Relaxed surfaces of LaTaNi2Si2 (P-6m2)

Miller indices refer to the conventional cell with roughly a = 4.0 Å, c = 7.4 Å. A slab's termination, or an adsorbate's site, needn't be the most stable one. Unless it was free, the lattice is the bulk crystal's, which may come from another functional.

A (0001) slab (2 La, 4 Ni, 4 Si and 2 Ta atoms), relaxed in r2SCAN with the first 4 atoms held:
12
Lattice="3.9693 0 0 -1.9846 3.4375 0 0 0 28.3432" pbc="T T F"
La 0 0 13.117
Si 1.985 1.146 15.227
Ni 0 2.292 15.569
Ta 0 0 16.82
Si 1.985 1.146 8.001
Ni 0 2.292 8.208
Ta 0 0 9.396
Ni 0 2.292 10.744
Si 1.985 1.146 10.929
Ni 0 2.292 18.09
Si 1.985 1.146 18.497
La 0 0 20.394
